Relaxed structures from a DFT study of Fe on Si's site at the 90° Shockley partial in Si (Fd-3m)

They can include metastable forms and reference structures, such as a clean host or a free molecule. Learned potentials proposed many of the starting structures, and made any amorphous part.

The defect in the dipole's cell (FeSi575, charge +1, net moment 3.1 μB), relaxed in r2SCAN:
576
Lattice="18.8602 -18.9094 0.0129 21.0645 18.9094 -0.0214 0 0 15.3992" pbc="T T T"
Si 19.644 -16.15 0.019
Si 21.832 -15.349 0.02
Si 15.075 -12.995 0.017
Si 21.739 -12.99 0.014
Si 17.296 -12.203 0.018
Si 23.924 -12.16 0.011
Si 10.563 -9.853 0.022
Si 17.261 -9.838 0.013
Si 23.899 -9.817 0.007
Si 19.486 -9.056 0.011
Si 19.511 -6.696 0.01
Si 8.26 -5.887 0.013
Si 15.071 -5.893 0.006
Si 21.737 -5.912 0.005
Si 28.336 -5.922 0.019
Si 21.829 -3.556 0.004
Si 28.382 -3.572 0.022
Si 8.184 -3.513 0
Si 15.164 -3.527 0.004
Si 3.682 -2.761 0.022
Si 17.436 -2.756 0.003
Si 17.729 -0.407 0.012
Si 1.084 0.394 0.03
Si 19.966 0.395 -0.006
Si 20.249 2.745 0.009
Fe 27.1 2.677 0.031
Si 34.027 2.709 0.015
Si 7.34 2.79 0.002
Si 13.742 2.896 0.016
Si 22.496 3.54 0.017
Si 36.235 3.549 0.006
Si 15.95 3.606 0.008
Si 29.402 5.839 0.037
Si 16.015 5.942 0.01
Si 22.617 5.897 0.01
Si 18.226 6.71 0.005
Si 24.865 6.663 0.025
Si 31.635 6.663 0.006
Si 24.898 9.035 0.009
Si 11.643 9.068 -0.012
Si 18.249 9.057 0.006
Si 13.849 9.828 0.023
Si 20.458 9.846 0.002
Si 27.132 9.821 0.021
Si 20.424 12.203 -0.002
Si 27.105 12.198 0.005
Si 16.021 12.943 -0.012
Si 22.634 12.989 -0.001
Si 22.538 15.35 -0.005
Si 18.106 16.133 -0.011
Si 3.348 -0.401 0.082
Si 7.629 0.427 0.072
Si 29.396 3.457 0.05
Si 13.827 12.162 0.054
Si 30.597 -2.845 0.15
Si 13.345 0.614 0.262
Si 31.131 -0.6 0.654
Si 11.132 0.617 1.255
Si 33.337 -0.599 1.662
Si 11.717 -3.424 1.807
Si 27.585 -0.321 1.829
Si 10.577 2.869 1.76
Si 16.331 -16.145 1.944
Si 18.531 -15.345 1.946
Si 18.426 -12.987 1.94
Si 25.025 -12.958 1.922
Si 13.907 -12.251 1.943
Si 20.633 -12.197 1.937
Si 13.897 -9.859 1.933
Si 20.599 -9.839 1.933
Si 27.187 -9.816 1.904
Si 16.135 -9.061 1.941
Si 29.404 -9.089 1.923
Si 9.435 -9.041 1.947
Si 22.807 -9.039 1.933
Si 29.399 -6.767 1.927
Si 16.165 -6.684 1.942
Si 22.834 -6.686 1.929
Si 9.436 -6.637 1.934
Si 18.411 -5.908 1.937
Si 25.05 -5.9 1.92
Si 11.687 -5.823 1.871
Si 18.511 -3.543 1.94
Si 25.137 -3.541 1.919
Si 33.748 -2.89 1.925
Si 20.76 -2.754 1.929
Si 14.053 -2.7 1.909
Si 27.34 -2.723 1.918
Si 21.033 -0.402 1.913
Si 23.302 0.388 1.862
Si 37.712 0.402 1.915
Si 23.607 2.739 1.928
Si 4.077 2.76 1.934
Si 16.961 2.756 1.938
Si 32.763 3.394 1.942
Si 19.187 3.546 1.937
Si 25.883 3.503 1.933
Si 6.228 3.608 1.905
Si 12.71 3.732 1.921
Si 32.734 5.807 1.927
Si 19.297 5.901 1.932
Si 25.994 5.873 1.94
Si 12.735 6.04 1.929
Si 14.95 6.741 1.935
Si 21.522 6.694 1.933
Si 8.343 6.769 1.861
Si 28.272 9.026 1.945
Si 14.954 9.069 1.944
Si 21.558 9.055 1.93
Si 17.154 9.848 1.93
Si 23.784 9.838 1.932
Si 17.118 12.192 1.927
Si 23.759 12.205 1.927
Si 19.312 12.986 1.924
Si 25.982 13.003 1.93
Si 19.212 15.339 1.915
Si 21.399 16.139 1.918
Si 21.083 18.5 1.927
Si 31.593 -6.006 2.016
Si 4.835 -3.538 1.951
Si 7.058 -2.709 1.958
Si 14.524 -0.372 2.01
Si 4.48 0.411 2.001
Si 16.741 0.401 1.961
Si 30.423 2.67 2.035
Si 28.262 6.627 1.965
Si 31.574 -3.68 2.082
Si 6.792 -0.342 2.107
Si 29.804 0.372 2.301
Si 11.23 -0.341 3.462
Si 34.257 0.34 3.677
Si 9.468 3.684 3.695
Si 26.09 -9.064 3.835
Si 12.778 -9.031 3.849
Si 26.092 -6.733 3.843
Si 12.792 -6.631 3.827
Si 28.301 -6.01 3.835
Si 28.319 -3.692 3.832
Si 21.845 -3.548 3.848
Si 24.07 -2.755 3.844
Si 10.657 -2.648 3.755
Si 24.287 -0.401 3.818
Si 36.568 -0.416 3.785
Si 1.105 0.401 3.848
Si 26.498 0.392 3.763
Si 34.005 2.707 3.837
Si 13.682 2.785 3.828
Si 36.225 3.534 3.842
Si 9.45 6.01 3.763
Si 22.521 15.338 3.843
Si 18.11 16.145 3.838
Si 19.65 -16.147 3.871
Si 21.837 -15.344 3.871
Si 15.071 -13.009 3.862
Si 21.736 -12.991 3.862
Si 17.293 -12.212 3.863
Si 23.928 -12.192 3.856
Si 10.551 -9.87 3.868
Si 17.265 -9.847 3.86
Si 23.891 -9.847 3.853
Si 19.489 -9.06 3.858
Si 19.52 -6.699 3.856
Si 15.052 -5.87 3.864
Si 21.743 -5.904 3.853
Si 8.324 -5.805 3.867
Si 34.816 -3.607 3.877
Si 15.122 -3.493 3.87
Si 8.31 -3.39 3.856
Si 3.657 -2.77 3.867
Si 17.414 -2.744 3.866
Si 3.336 -0.409 3.871
Si 17.715 -0.394 3.922
Si 13.426 0.427 3.901
Si 19.984 0.394 3.873
Si 20.261 2.746 3.86
Si 26.984 2.716 3.883
Si 7.295 2.892 3.856
Si 22.51 3.538 3.857
Si 15.899 3.555 3.858
Si 29.362 5.825 3.923
Si 15.993 5.908 3.86
Si 22.631 5.903 3.852
Si 31.614 6.637 3.859
Si 18.209 6.688 3.855
Si 24.876 6.687 3.863
Si 11.642 6.777 3.85
Si 18.239 9.04 3.852
Si 11.638 9.098 3.855
Si 24.914 9.063 3.855
Si 13.857 9.82 3.876
Si 20.448 9.835 3.855
Si 27.155 9.858 3.861
Si 13.841 12.143 3.906
Si 20.416 12.193 3.85
Si 27.149 12.25 3.851
Si 16.021 12.958 3.861
Si 22.624 12.979 3.85
Si 30.463 -2.857 4.013
Si 29.33 3.429 3.976
Si 7.702 0.602 4.123
Si 29.902 -0.605 4.507
Si 9.905 0.608 5.124
Si 27.687 -0.605 5.5
Si 10.444 2.852 5.628
Si 11.707 -3.435 5.74
Si 33.413 -0.427 5.709
Si 37.7 0.394 5.706
Si 8.357 6.752 5.712
Si 21.105 18.506 5.745
Si 16.308 -16.155 5.791
Si 18.515 -15.357 5.795
Si 18.416 -12.997 5.791
Si 25.024 -12.943 5.795
Si 13.944 -12.206 5.786
Si 20.625 -12.208 5.789
Si 20.588 -9.851 5.785
Si 13.916 -9.83 5.773
Si 27.194 -9.824 5.755
Si 22.796 -9.059 5.778
Si 29.396 -9.052 5.784
Si 9.432 -9.048 5.794
Si 16.151 -9.048 5.782
Si 16.179 -6.68 5.778
Si 22.816 -6.712 5.779
Si 29.392 -6.725 5.786
Si 9.434 -6.647 5.789
Si 31.6 -5.995 5.837
Si 18.423 -5.906 5.78
Si 25.026 -5.941 5.77
Si 11.68 -5.832 5.765
Si 4.819 -3.554 5.783
Si 25.087 -3.605 5.771
Si 18.528 -3.546 5.778
Si 27.294 -2.886 5.754
Si 20.778 -2.751 5.776
Si 33.702 -2.79 5.779
Si 7.028 -2.71 5.773
Si 14.013 -2.695 5.818
Si 21.059 -0.401 5.788
Si 4.319 0.405 5.823
Si 16.581 0.407 5.845
Si 23.297 0.403 5.769
Si 16.948 2.75 5.787
Si 4.082 2.771 5.783
Si 23.601 2.753 5.784
Si 19.183 3.539 5.783
Si 25.873 3.533 5.8
Si 32.864 3.51 5.787
Si 6.238 3.63 5.8
Si 12.656 3.588 5.754
Si 12.703 5.934 5.761
Si 19.297 5.898 5.779
Si 25.977 5.896 5.795
Si 32.788 5.882 5.779
Si 14.916 6.698 5.784
Si 21.525 6.685 5.78
Si 28.234 6.665 5.819
Si 14.938 9.038 5.798
Si 21.559 9.047 5.778
Si 28.261 9.049 5.794
Si 17.146 9.817 5.778
Si 23.784 9.83 5.784
Si 17.121 12.16 5.772
Si 23.754 12.196 5.775
Si 19.308 12.985 5.773
Si 25.975 12.99 5.775
Si 19.216 15.344 5.766
Si 21.407 16.141 5.77
Si 31.574 -3.671 5.888
Si 6.527 -0.376 5.884
Si 14.259 -0.333 5.947
Si 30.637 2.684 5.887
Si 31.226 0.374 6.161
Si 9.811 -0.374 7.309
Si 26.773 0.333 7.523
Si 10.406 -2.682 7.597
Si 24.45 -0.411 7.633
Si 34.517 0.372 7.598
Si 9.464 3.678 7.586
Si 9.441 6.001 7.639
Si 19.648 -16.151 7.718
Si 21.835 -15.349 7.719
Si 15.074 -12.996 7.716
Si 21.741 -12.991 7.713
Si 17.295 -12.202 7.717
Si 23.925 -12.161 7.711
Si 10.551 -9.866 7.721
Si 17.263 -9.836 7.713
Si 23.9 -9.819 7.705
Si 12.786 -9.053 7.7
Si 19.488 -9.052 7.71
Si 26.106 -9.036 7.681
Si 12.813 -6.667 7.676
Si 19.518 -6.691 7.71
Si 26.127 -6.696 7.694
Si 8.26 -5.886 7.713
Si 15.068 -5.896 7.705
Si 21.745 -5.902 7.705
Si 28.338 -5.927 7.713
Si 28.384 -3.583 7.714
Si 34.805 -3.63 7.681
Si 8.184 -3.512 7.7
Si 15.164 -3.53 7.704
Si 21.85 -3.542 7.704
Si 3.682 -2.762 7.723
Si 17.437 -2.757 7.702
Si 24.084 -2.753 7.694
Si 17.732 -0.407 7.711
Si 36.725 -0.411 7.662
Si 1.085 0.394 7.731
Si 19.97 0.396 7.692
Si 20.258 2.746 7.709
Si 27.03 2.69 7.68
Si 34.018 2.707 7.715
Si 7.34 2.791 7.701
Si 13.74 2.896 7.716
Si 22.51 3.54 7.711
Si 36.229 3.548 7.705
Si 15.949 3.607 7.708
Si 29.366 5.828 7.729
Si 16.016 5.943 7.71
Si 22.621 5.899 7.711
Si 31.613 6.643 7.704
Si 11.644 6.748 7.679
Si 18.228 6.71 7.706
Si 24.865 6.672 7.726
Si 24.898 9.039 7.715
Si 11.64 9.073 7.683
Si 18.25 9.057 7.707
Si 13.848 9.83 7.721
Si 20.46 9.845 7.704
Si 27.132 9.824 7.722
Si 20.425 12.202 7.699
Si 27.105 12.2 7.707
Si 16.02 12.943 7.687
Si 22.636 12.984 7.704
Si 22.539 15.347 7.697
Si 18.104 16.133 7.688
Si 30.596 -2.85 7.849
Si 3.349 -0.402 7.782
Si 7.628 0.427 7.772
Si 29.338 3.432 7.751
Si 13.825 12.163 7.752
Si 13.343 0.614 7.961
Si 31.135 -0.606 8.35
Si 11.13 0.618 8.955
Si 33.339 -0.602 9.358
Si 11.716 -3.426 9.506
Si 10.576 2.87 9.46
Si 16.333 -16.146 9.638
Si 18.533 -15.345 9.642
Si 18.426 -12.988 9.638
Si 25.025 -12.959 9.621
Si 13.9 -12.255 9.64
Si 20.633 -12.198 9.636
Si 13.894 -9.863 9.631
Si 20.598 -9.841 9.631
Si 27.187 -9.817 9.603
Si 16.133 -9.063 9.639
Si 29.404 -9.091 9.622
Si 9.433 -9.045 9.648
Si 22.806 -9.043 9.631
Si 29.4 -6.77 9.625
Si 16.164 -6.686 9.64
Si 22.833 -6.692 9.628
Si 9.435 -6.64 9.633
Si 18.411 -5.908 9.635
Si 25.048 -5.91 9.619
Si 11.685 -5.826 9.571
Si 25.138 -3.558 9.619
Si 18.513 -3.544 9.638
Si 33.748 -2.892 9.625
Si 20.763 -2.754 9.626
Si 27.355 -2.788 9.642
Si 14.051 -2.701 9.607
Si 21.037 -0.402 9.609
Si 27.616 -0.434 9.561
Si 23.309 0.384 9.556
Si 37.711 0.401 9.614
Si 23.621 2.731 9.624
Si 4.078 2.759 9.634
Si 16.961 2.755 9.636
Si 32.738 3.386 9.633
Si 19.187 3.545 9.633
Si 25.915 3.48 9.636
Si 6.229 3.608 9.605
Si 12.708 3.734 9.62
Si 32.724 5.8 9.625
Si 19.3 5.9 9.633
Si 25.997 5.854 9.64
Si 12.733 6.043 9.627
Si 14.949 6.742 9.634
Si 21.527 6.691 9.637
Si 8.343 6.769 9.56
Si 28.27 9.023 9.646
Si 14.953 9.07 9.643
Si 21.56 9.051 9.633
Si 17.153 9.848 9.63
Si 23.789 9.824 9.644
Si 17.117 12.192 9.626
Si 23.762 12.196 9.635
Si 19.311 12.986 9.624
Si 25.982 13.001 9.633
Si 19.211 15.338 9.614
Si 21.398 16.139 9.617
Si 21.082 18.499 9.626
Si 31.593 -6.007 9.716
Si 4.834 -3.54 9.652
Si 7.057 -2.709 9.658
Si 14.522 -0.372 9.707
Si 4.48 0.411 9.702
Si 16.738 0.401 9.658
Si 30.387 2.647 9.737
Si 28.257 6.623 9.671
Si 31.573 -3.682 9.783
Si 6.792 -0.342 9.807
Si 29.809 0.34 10.015
Si 11.229 -0.342 11.161
Si 34.255 0.338 11.375
Si 26.503 0.352 11.447
Si 9.467 3.685 11.395
Si 26.09 -9.069 11.535
Si 12.777 -9.033 11.549
Si 26.092 -6.74 11.544
Si 12.79 -6.633 11.525
Si 28.307 -6.038 11.548
Si 28.331 -3.729 11.548
Si 21.841 -3.553 11.546
Si 24.068 -2.765 11.538
Si 10.656 -2.65 11.454
Si 24.282 -0.412 11.515
Si 36.567 -0.418 11.483
Si 1.104 0.402 11.547
Si 34.006 2.705 11.521
Si 13.681 2.785 11.526
Si 22.51 3.531 11.542
Si 36.225 3.533 11.531
Si 9.45 6.01 11.463
Si 20.415 12.192 11.549
Si 22.52 15.337 11.542
Si 18.109 16.144 11.537
Si 19.65 -16.148 11.569
Si 21.836 -15.344 11.57
Si 15.07 -13.01 11.558
Si 21.735 -12.992 11.561
Si 17.293 -12.213 11.561
Si 23.928 -12.194 11.556
Si 10.549 -9.874 11.567
Si 23.89 -9.85 11.553
Si 17.264 -9.848 11.558
Si 19.488 -9.062 11.556
Si 19.518 -6.701 11.554
Si 15.051 -5.872 11.563
Si 21.742 -5.908 11.551
Si 8.322 -5.809 11.567
Si 34.816 -3.609 11.577
Si 15.12 -3.494 11.568
Si 8.309 -3.393 11.556
Si 3.656 -2.77 11.566
Si 17.412 -2.746 11.563
Si 3.335 -0.409 11.571
Si 17.71 -0.395 11.618
Si 13.425 0.427 11.6
Si 19.978 0.391 11.564
Si 20.26 2.742 11.556
Si 27.001 2.669 11.601
Si 7.295 2.892 11.556
Si 15.898 3.555 11.557
Si 29.361 5.813 11.626
Si 15.992 5.908 11.558
Si 22.634 5.892 11.56
Si 24.892 6.635 11.58
Si 31.613 6.631 11.56
Si 18.208 6.688 11.555
Si 11.642 6.777 11.55
Si 18.238 9.039 11.551
Si 24.923 9.028 11.57
Si 11.637 9.098 11.556
Si 13.856 9.819 11.576
Si 20.447 9.835 11.555
Si 27.154 9.848 11.565
Si 13.84 12.143 11.606
Si 27.147 12.243 11.553
Si 16.019 12.958 11.561
Si 22.623 12.979 11.551
Si 30.466 -2.865 11.719
Si 29.338 3.415 11.698
Si 7.702 0.602 11.823
Si 29.914 -0.612 12.224
Si 9.905 0.607 12.824
Si 27.687 -0.63 13.184
Si 10.445 2.852 13.327
Si 11.706 -3.436 13.439
Si 33.415 -0.427 13.41
Si 37.698 0.393 13.404
Si 8.357 6.751 13.413
Si 21.103 18.507 13.443
Si 16.305 -16.155 13.486
Si 18.513 -15.358 13.492
Si 18.415 -12.998 13.49
Si 25.023 -12.944 13.495
Si 13.949 -12.204 13.484
Si 20.624 -12.209 13.488
Si 20.586 -9.853 13.485
Si 13.918 -9.829 13.472
Si 27.194 -9.825 13.457
Si 9.431 -9.055 13.495
Si 22.795 -9.062 13.477
Si 29.399 -9.059 13.491
Si 16.152 -9.048 13.481
Si 9.432 -6.652 13.488
Si 16.177 -6.681 13.477
Si 22.812 -6.715 13.478
Si 29.396 -6.735 13.498
Si 31.602 -5.997 13.54
Si 18.42 -5.909 13.478
Si 25.024 -5.947 13.469
Si 11.679 -5.834 13.464
Si 4.819 -3.556 13.482
Si 18.52 -3.551 13.475
Si 25.08 -3.611 13.469
Si 27.291 -2.91 13.457
Si 20.766 -2.762 13.472
Si 33.705 -2.791 13.48
Si 7.027 -2.711 13.472
Si 14.013 -2.696 13.517
Si 21.035 -0.414 13.483
Si 4.318 0.406 13.522
Si 16.58 0.407 13.544
Si 23.266 0.38 13.458
Si 16.948 2.749 13.484
Si 23.561 2.723 13.487
Si 4.08 2.771 13.483
Si 25.84 3.416 13.515
Si 19.182 3.538 13.478
Si 32.892 3.512 13.476
Si 6.237 3.63 13.5
Si 12.656 3.587 13.453
Si 26 5.821 13.537
Si 12.702 5.932 13.461
Si 19.295 5.897 13.479
Si 32.795 5.884 13.478
Si 28.243 6.643 13.531
Si 14.915 6.697 13.484
Si 21.523 6.684 13.48
Si 14.937 9.038 13.497
Si 21.558 9.045 13.477
Si 28.26 9.034 13.496
Si 17.145 9.817 13.477
Si 23.785 9.824 13.48
Si 17.121 12.16 13.472
Si 23.754 12.192 13.472
Si 19.307 12.986 13.472
Si 25.974 12.988 13.474
Si 19.216 15.344 13.465
Si 21.405 16.143 13.468
Si 31.578 -3.673 13.592
Si 6.526 -0.376 13.583
Si 14.259 -0.334 13.645
Si 30.675 2.696 13.598
Si 31.234 0.381 13.871
Si 9.812 -0.374 15.009
Si 26.672 0.337 15.134
Si 10.407 -2.683 15.297
Si 24.403 -0.441 15.328
Si 34.518 0.373 15.301
Si 9.464 3.677 15.286
Si 9.442 6 15.34
Si 12.795 -9.044 15.399
Si 26.106 -9.035 15.383
Si 12.817 -6.661 15.376
Si 26.126 -6.693 15.395
Si 34.807 -3.63 15.382
Si 24.058 -2.779 15.391
Si 36.726 -0.411 15.363
Si 11.645 6.744 15.381
